Relaxed structures: Fr2MgZnI6

In Fr2MgZnI6, every Mg atom was replaced by Ca or Cd. Each began in the structure of Fr2MgZnI6, and the atoms and the lattice relaxed within its symmetry.

Fr2MgZnI6 (P-3m1), relaxed in r2SCAN:
{"group": "P-3m1", "cell": {"a": 8.327, "c": 6.99}, "sites": [["Fr", "2d", "1/3", "2/3", 0.2515], ["I", "6i", 0.1602, 0.3203, 0.756], ["Mg", "1b", 0, 0, 0.5], ["Zn", "1a", 0, 0, 0]]}

Fr2MgZnI6 (P-3m1), relaxed in r2SCAN+SOC:
{"group": "P-3m1", "cell": {"a": 8.324, "c": 6.993}, "sites": [["Fr", "2d", "1/3", "2/3", 0.2511], ["I", "6i", 0.1603, 0.3207, 0.7555], ["Mg", "1b", 0, 0, 0.5], ["Zn", "1a", 0, 0, 0]]}

Fr2CaZnI6 (P-3m1), relaxed in PBEsol:
{"group": "P-3m1", "cell": {"a": 8.205, "c": 7.063}, "sites": [["Ca", "1b", 0, 0, 0.5], ["Fr", "2d", "1/3", "2/3", 0.2543], ["I", "6i", 0.1663, 0.3326, 0.7721], ["Zn", "1a", 0, 0, 0]]}

Fr2CaZnI6 (P-3m1), relaxed in r2SCAN+SOC:
{"group": "P-3m1", "cell": {"a": 8.406, "c": 7.212}, "sites": [["Ca", "1b", 0, 0, 0.5], ["Fr", "2d", "1/3", "2/3", 0.2454], ["I", "6i", 0.1639, 0.3279, 0.771], ["Zn", "1a", 0, 0, 0]]}

Fr2ZnCdI6 (P-3m1), relaxed in PBEsol:
{"group": "P-3m1", "cell": {"a": 8.144, "c": 7.011}, "sites": [["Cd", "1b", 0, 0, 0.5], ["Fr", "2d", "1/3", "2/3", 0.2543], ["I", "6i", 0.1637, 0.3274, 0.7622], ["Zn", "1a", 0, 0, 0]]}

Fr2ZnCdI6 (P-3m1), relaxed in r2SCAN+SOC:
{"group": "P-3m1", "cell": {"a": 8.343, "c": 7.122}, "sites": [["Cd", "1b", 0, 0, 0.5], ["Fr", "2d", "1/3", "2/3", 0.2536], ["I", "6i", 0.1617, 0.3235, 0.7616], ["Zn", "1a", 0, 0, 0]]}

Fr2ZnCdI6 (P-3m1), held on the lattice of Fr2MgZnI6, relaxed in r2SCAN:
{"group": "P-3m1", "cell": {"a": 8.328, "c": 6.992}, "sites": [["Cd", "1b", 0, 0, 0.5], ["Fr", "2d", "1/3", "2/3", 0.2554], ["I", "6i", 0.1628, 0.3257, 0.7615], ["Zn", "1a", 0, 0, 0]]}

Fr2ZnCdI6 (P-3m1), held on the lattice of Fr2MgZnI6, relaxed in PBEsol:
{"group": "P-3m1", "cell": {"a": 8.133, "c": 6.878}, "sites": [["Cd", "1b", 0, 0, 0.5], ["Fr", "2d", "1/3", "2/3", 0.2553], ["I", "6i", 0.1651, 0.3301, 0.7619], ["Zn", "1a", 0, 0, 0]]}

Fr2ZnCdI6 (P-3m1), held on the lattice of Fr2MgZnI6, relaxed in r2SCAN+SOC:
{"group": "P-3m1", "cell": {"a": 8.324, "c": 6.993}, "sites": [["Cd", "1b", 0, 0, 0.5], ["Fr", "2d", "1/3", "2/3", 0.2555], ["I", "6i", 0.163, 0.326, 0.7614], ["Zn", "1a", 0, 0, 0]]}
